Relaxed surfaces of CsMo20P16Sb8 (P-6m2)

Miller indices refer to the conventional cell with roughly a = 6.4 Å, c = 23.5 Å. A slab's termination, or an adsorbate's site, needn't be the most stable one. Unless it was free, the lattice is the bulk crystal's, which may come from another functional.

A (20-21) slab (4 Cs, 80 Mo, 64 P and 32 Sb atoms), relaxed in PBEsol with the first 74 atoms held:
180
Lattice="6.4257 0 0 3.2129 47.6037 0 0 0 27.4364" pbc="T T F"
Sb 3.213 14.708 11.757
Sb 6.426 14.689 11.753
Mo 1.607 23.151 11.815
Mo 4.819 23.151 11.815
Sb 4.821 38.51 11.755
Sb 8.031 38.51 11.755
Mo 3.213 46.953 11.816
Mo 6.426 46.953 11.815
Mo 3.213 2.496 12.186
Mo 6.426 2.494 12.186
P 3.213 18.293 12.177
P 6.426 18.295 12.178
Mo 4.819 26.296 12.185
Mo 8.032 26.296 12.185
P 4.819 42.094 12.178
P 8.033 42.094 12.178
Cs 3.213 34.998 12.276
Mo 6.426 5.621 12.55
Mo 3.213 5.626 12.554
P 3.213 21.464 12.551
P 6.426 21.465 12.551
Mo 4.822 29.423 12.555
Mo 8.029 29.423 12.555
P 4.82 45.266 12.55
P 8.032 45.266 12.55
P 1.607 0.82 12.922
P 4.819 0.82 12.922
P 3.213 24.621 12.923
P 6.426 24.621 12.922
P 1.606 3.991 13.296
P 4.82 3.991 13.296
P 3.213 27.793 13.295
P 6.426 27.79 13.295
Sb 1.608 7.576 13.717
Sb 4.818 7.576 13.717
Sb 3.213 31.378 13.719
Sb 6.426 31.397 13.72
Mo 3.213 16.55 13.84
Mo 6.426 16.555 13.837
Mo 4.822 40.356 13.842
Mo 8.029 40.356 13.842
Mo 3.213 19.68 14.208
Mo 6.426 19.682 14.209
Mo 4.819 43.484 14.208
Mo 8.032 43.484 14.208
Sb 1.608 14.383 14.518
Sb 4.818 14.383 14.518
Sb 3.213 38.184 14.52
Sb 6.426 38.165 14.516
Mo 3.213 22.826 14.579
Mo 6.426 22.826 14.579
Mo 4.819 46.628 14.578
Mo 8.032 46.628 14.578
Mo 1.606 2.169 14.949
Mo 4.82 2.169 14.949
P 1.606 17.967 14.941
P 4.82 17.967 14.941
Mo 3.213 25.972 14.949
Mo 6.426 25.97 14.949
P 3.213 41.769 14.94
P 6.426 41.772 14.941
Cs 6.426 10.871 15.039
Mo 1.61 5.295 15.319
Mo 4.816 5.295 15.319
P 1.607 21.139 15.314
P 4.819 21.139 15.314
Mo 3.213 29.103 15.317
Mo 6.426 29.098 15.313
P 3.213 44.941 15.314
P 6.426 44.941 15.314
P 3.213 0.494 15.686
P 6.426 0.494 15.686
P 4.819 24.296 15.685
P 8.032 24.296 15.685
Sb 1.601 4.787 7.683
Sb 4.825 4.787 7.683
Sb 1.602 14.866 8.733
Sb 4.824 14.866 8.733
Mo 3.213 17.064 8.771
Mo 6.426 17.063 8.769
Sb 3.213 38.612 8.786
Sb 6.426 38.616 8.784
Mo 4.816 40.836 8.793
Mo 8.035 40.836 8.793
Mo 3.213 20.279 8.942
Mo 6.426 20.278 8.942
Mo 4.82 44.071 8.946
Mo 8.031 44.071 8.946
P 1.607 18.631 9.315
P 4.819 18.631 9.315
Mo 3.213 23.445 9.31
Mo 6.426 23.445 9.309
P 3.213 42.418 9.299
P 6.426 42.413 9.308
Mo 4.819 47.25 9.31
Mo 8.033 47.25 9.31
Mo 1.608 2.797 9.589
Mo 4.818 2.797 9.589
Cs 3.213 11.528 9.655
Mo 3.213 26.604 9.693
Mo 6.426 26.605 9.693
P 1.606 21.796 9.751
P 4.82 21.796 9.751
P 3.213 45.595 9.751
P 6.426 45.596 9.751
P 3.213 1.155 10.127
P 6.426 1.157 10.125
Mo 1.596 5.975 10.139
Mo 4.829 5.975 10.139
P 4.82 24.945 10.129
P 8.032 24.945 10.129
Mo 3.213 29.765 10.295
Mo 6.426 29.764 10.29
P 4.818 28.114 10.443
P 8.033 28.114 10.443
P 3.213 4.294 10.539
P 6.426 4.284 10.539
Sb 3.213 8.041 10.846
Sb 6.426 8.087 10.808
Sb 4.826 31.908 10.759
Sb 8.025 31.908 10.759
Mo 1.604 16.839 11.048
Mo 4.822 16.839 11.048
Mo 3.213 40.645 11.057
Mo 6.426 40.639 11.065
Mo 1.607 19.998 11.426
Mo 4.819 19.998 11.426
Mo 3.213 43.798 11.424
Mo 6.426 43.798 11.425
P 3.213 3.653 15.992
P 6.426 3.655 15.99
P 4.82 27.451 15.975
P 8.032 27.451 15.975
Mo 1.611 16.304 16.56
Mo 4.815 16.304 16.56
Sb 4.817 31.095 16.586
Sb 8.035 31.095 16.586
Mo 3.213 40.098 16.561
Mo 6.426 40.103 16.559
Sb 6.426 7.239 16.711
Sb 3.213 7.253 16.693
Mo 1.607 19.379 16.909
Mo 4.819 19.379 16.909
Mo 3.213 43.173 16.905
Mo 6.426 43.175 16.905
Sb 3.213 14.131 17.218
Sb 6.426 14.172 17.296
Mo 1.606 22.509 17.28
Mo 4.82 22.509 17.28
Sb 4.819 37.973 17.287
Sb 8.032 37.973 17.287
Mo 3.213 46.298 17.279
Mo 6.426 46.298 17.279
Mo 4.819 25.641 17.626
Mo 8.033 25.641 17.626
Mo 3.213 1.81 17.656
Mo 6.426 1.809 17.656
P 3.213 17.666 17.737
P 6.426 17.663 17.735
Cs 6.426 34.426 17.74
P 4.82 41.463 17.739
P 8.032 41.463 17.739
Mo 3.213 4.862 17.929
Mo 6.426 4.856 17.932
Mo 4.817 28.691 17.971
Mo 8.034 28.691 17.971
P 3.213 20.818 18.113
P 6.426 20.815 18.111
P 4.819 44.605 18.11
P 8.032 44.605 18.11
P 1.606 0.152 18.484
P 4.82 0.152 18.484
P 3.213 23.969 18.476
P 6.426 23.972 18.475
P 1.608 3.375 18.725
P 4.817 3.375 18.725
P 3.213 27.112 18.818
P 6.426 27.114 18.816
Sb 3.213 30.584 19.228
Sb 6.426 30.561 19.252

A (10-10) slab (2 Cs, 40 Mo, 32 P and 16 Sb atoms), relaxed in PBEsol with the first 35 atoms held:
90
Lattice="6.4257 0 0 0 23.6387 0 0 0 26.5824" pbc="T T F"
P 1.607 1.589 11.9
P 4.819 1.589 11.9
P 1.606 4.783 11.9
P 4.82 4.783 11.9
Sb 1.608 8.392 11.899
Sb 4.818 8.392 11.899
Sb 1.608 15.246 11.899
Sb 4.818 15.246 11.899
P 1.606 18.856 11.9
P 4.82 18.856 11.9
P 1.607 22.049 11.9
P 4.819 22.049 11.9
Cs 0 11.819 12.828
Mo 1.606 0 13.755
Mo 4.82 0 13.755
Mo 1.606 3.166 13.755
Mo 4.82 3.166 13.755
Mo 1.61 6.315 13.757
Mo 4.816 6.315 13.757
Mo 1.61 17.324 13.757
Mo 4.816 17.324 13.757
Mo 1.606 20.473 13.755
Mo 4.82 20.473 13.755
P 0 1.589 14.683
P 3.213 1.589 14.682
P 0 4.783 14.682
P 3.213 4.78 14.682
Sb 0 8.392 14.684
Sb 3.213 8.412 14.682
Sb 0 15.246 14.684
Sb 3.213 15.227 14.682
P 0 18.856 14.682
P 3.213 18.858 14.682
P 0 22.049 14.683
P 3.213 22.05 14.682
Mo 1.606 0 8.434
Mo 4.82 0 8.434
Mo 1.607 3.205 8.452
Mo 4.818 3.205 8.452
Mo 1.607 20.434 8.452
Mo 4.818 20.434 8.452
Mo 1.604 6.434 8.687
Mo 4.821 6.434 8.687
Mo 1.604 17.205 8.687
Mo 4.821 17.205 8.687
Sb 0 8.643 8.943
Sb 3.213 8.641 8.933
Sb 0 14.995 8.943
Sb 3.213 14.997 8.933
P 0 4.803 9.008
P 3.213 4.806 9.015
P 0 18.836 9.008
P 3.213 18.832 9.015
P 0 1.595 9.064
P 3.213 1.594 9.064
P 0 22.043 9.064
P 3.213 22.044 9.064
Mo 0 0 10.942
Mo 3.213 0 10.942
Mo 0 3.178 10.949
Mo 3.213 3.179 10.95
Mo 0 20.461 10.949
Mo 3.213 20.46 10.95
Mo 0 6.353 10.961
Mo 3.213 6.358 10.966
Mo 0 17.286 10.961
Mo 3.213 17.281 10.966
Mo 0 0 16.474
Mo 3.213 0 16.474
Mo 0 3.152 16.472
Mo 3.213 3.151 16.472
Mo 0 6.254 16.485
Mo 3.213 6.252 16.483
Mo 0 17.385 16.485
Mo 3.213 17.386 16.483
Mo 0 20.486 16.472
Mo 3.213 20.487 16.472
Cs 3.213 11.819 17.121
P 1.606 1.582 17.503
P 4.82 1.582 17.503
P 1.607 4.757 17.493
P 4.818 4.757 17.493
Sb 1.605 8.278 17.467
Sb 4.82 8.278 17.467
Sb 1.605 15.36 17.467
Sb 4.82 15.36 17.467
P 1.607 18.882 17.493
P 4.818 18.882 17.493
P 1.606 22.057 17.503
P 4.82 22.057 17.503
